Relaxed structures: Fm-3m Ar(110) on I-43d Bi4Si3O12(110)

4 cells of Ar(110) on 1 of Bi4Si3O12(110), with [1-11] along [1-1-1]; the film is strained by −1.1% and −1.1% in the plane and +1.6% along its normal. The learned potential PET-MAD placed the film on the substrate, for up to three pairs of terminations. DFT then relaxed up to 6 Å on each side of the interface, with the rest of the substrate held and the rest of the film rigid, and the same atoms of each slab alone.

The interface (Ar40Bi20O60Si15), relaxed in r2SCAN+rVV10:
135
Lattice="8.8671 0 0 -2.9557 8.3599 0 0 0 51.2" pbc="T T F"
O -1.236 4.658 6.51
Bi 5.412 4.82 7.225
O 4.098 3.221 7.469
O -0.188 2.297 7.653
Si -0.736 3.811 7.784
Bi 0.673 7.048 8.126
O 4.181 0.701 8.377
O 6.651 3.698 8.549
O 4.493 8.1 8.625
Si 3.809 2.229 8.725
O 0.283 4.697 8.731
Bi 0.358 1.004 9.172
O 2.231 2.367 9.161
O 2.39 6.398 9.153
O 4.858 5.55 9.306
Si 3.929 6.907 9.529
O -0.508 7.369 9.844
O 4.603 2.641 10.111
Bi 1.614 4.24 10.412
Bi 6.086 4.132 10.697
O 0.068 2.558 10.91
O 3.819 7.352 11.093
Si -0.735 6.8 11.363
Bi 4.887 0.674 11.629
O 0.095 5.418 11.602
O 6.554 6.495 11.569
O 6.561 2.07 11.901
O 4.516 4.595 12.154
Si -0.73 2.074 12.291
O -0.198 7.901 12.443
O -0.198 0.612 12.707
Bi 4.912 6.947 12.918
O 3.863 2.047 12.988
O 2.121 4.018 12.957
Si 3.695 3.657 13.186
O 2.758 8.207 13.503
O -0.571 3.067 13.576
Bi 1.957 0.736 14.091
Bi 0.479 4.916 14.091
O -2.049 7.246 14.606
O 4.236 4.027 14.679
Si 2.217 7.837 14.996
O 2.385 6.227 15.194
O 0.643 8.198 15.224
Bi 6.39 2.767 15.264
O -1.676 4.792 15.474
O 1.28 3.721 15.739
Si -2.217 6.27 15.901
O 6.037 0.357 16.063
O 5.076 6.287 16.327
Bi 3.434 4.857 16.538
O 1.604 1.249 16.577
O 8.032 2.234 16.608
Si 0.739 2.612 16.806
O 5.34 3.246 17.122
O -1.352 6.754 17.196
Bi 2.997 0 17.711
Bi 7.431 0 17.711
O 3.081 6.754 18.226
O 0.907 3.246 18.299
Si 5.172 2.612 18.616
O 6.037 1.249 18.844
O 3.599 2.234 18.814
Bi -0.999 4.857 18.884
O 0.643 6.287 19.094
O 1.66 0.374 19.436
Si 2.201 6.27 19.509
O 5.785 3.7 19.649
O 2.724 4.782 19.891
Bi 1.967 2.744 20.172
O -1.993 6.262 20.213
O 5.094 8.222 20.22
Si -2.204 7.848 20.468
O -0.255 4.007 20.73
O 2.412 7.182 20.885
Bi 4.82 5.015 21.104
Bi 6.406 0.841 21.391
O 3.941 3.102 21.678
O -1.764 8.19 22.013
Si -0.736 3.926 22.285
O 6.534 4.33 22.495
O -0.697 2.301 22.635
Bi 0.824 6.929 22.604
O 4.384 0.774 22.68
Si 3.751 2.237 23.068
O 4.309 8.099 23.075
O 0.152 4.857 23.235
O 4.189 5.409 23.252
O 2.167 2.131 23.364
Bi 0.487 0.909 23.689
Si 3.812 6.841 24.016
O 2.203 6.851 24.157
O 4.561 2.853 24.337
Bi 5.662 4.604 24.573
O 4.78 6.656 25.289
Ar -0.464 7.225 25.859
Ar 6.715 1.351 26.374
Ar 0.541 3.83 26.444
Ar 3.488 2.11 27.485
Ar 2.285 6.859 28.128
Ar 5.395 5.162 28.319
Ar 0.623 0.248 28.366
Ar 7.651 2.865 29.622
Ar -0.534 6.269 30.382
Ar 2.271 3.872 30.505
Ar 4.697 1.1 30.84
Ar 4.789 7.466 31.186
Ar 1.917 0.225 33.021
Ar 7.829 2.315 33.021
Ar 4.873 4.405 33.021
Ar 1.917 6.494 33.021
Ar 4.873 1.27 34.88
Ar 1.917 3.36 34.88
Ar -1.038 5.449 34.88
Ar 4.873 7.54 34.88
Ar 1.917 0.225 36.74
Ar 7.829 2.315 36.74
Ar 4.873 4.405 36.74
Ar 1.917 6.494 36.74
Ar 4.873 1.27 38.6
Ar 1.917 3.36 38.6
Ar -1.038 5.449 38.6
Ar 4.873 7.54 38.6
Ar 1.913 0.222 40.616
Ar 7.824 2.312 40.616
Ar 4.869 4.402 40.616
Ar 1.913 6.492 40.616
Ar 4.858 1.245 42.552
Ar 1.902 3.335 42.552
Ar -1.053 5.425 42.552
Ar 4.858 7.515 42.552
Ar 1.898 0.209 44.521
Ar 7.81 2.299 44.521
Ar 4.854 4.389 44.521
Ar 1.898 6.479 44.521

The strained slab of Fm-3m Ar(110) alone (Ar40), relaxed in r2SCAN+rVV10:
40
Lattice="8.8671 0 0 -2.9557 8.3599 0 0 0 30.72" pbc="T T F"
Ar 4.828 1.208 6.664
Ar 1.904 3.341 6.669
Ar -1.032 5.456 6.675
Ar 4.89 7.555 6.672
Ar 7.823 2.293 8.619
Ar 4.875 4.39 8.592
Ar 1.933 6.468 8.637
Ar 1.914 0.214 8.659
Ar 4.888 1.275 10.56
Ar 1.931 3.363 10.551
Ar -1.033 5.44 10.558
Ar 4.885 7.535 10.563
Ar 1.936 0.232 12.556
Ar 7.848 2.322 12.556
Ar 4.892 4.412 12.556
Ar 1.936 6.502 12.556
Ar 4.892 1.277 14.416
Ar 1.936 3.367 14.416
Ar -1.019 5.457 14.416
Ar 4.892 7.547 14.416
Ar 1.936 0.232 16.275
Ar 7.848 2.322 16.275
Ar 4.892 4.412 16.275
Ar 1.936 6.502 16.275
Ar 4.892 1.277 18.135
Ar 1.936 3.367 18.135
Ar -1.019 5.457 18.135
Ar 4.892 7.547 18.135
Ar 1.932 0.229 20.152
Ar 7.843 2.319 20.152
Ar 4.887 4.409 20.152
Ar 1.932 6.499 20.152
Ar 4.877 1.252 22.087
Ar 1.921 3.342 22.087
Ar -1.034 5.433 22.087
Ar 4.877 7.522 22.087
Ar 1.917 0.216 24.056
Ar 7.829 2.306 24.056
Ar 4.873 4.396 24.056
Ar 1.917 6.486 24.056
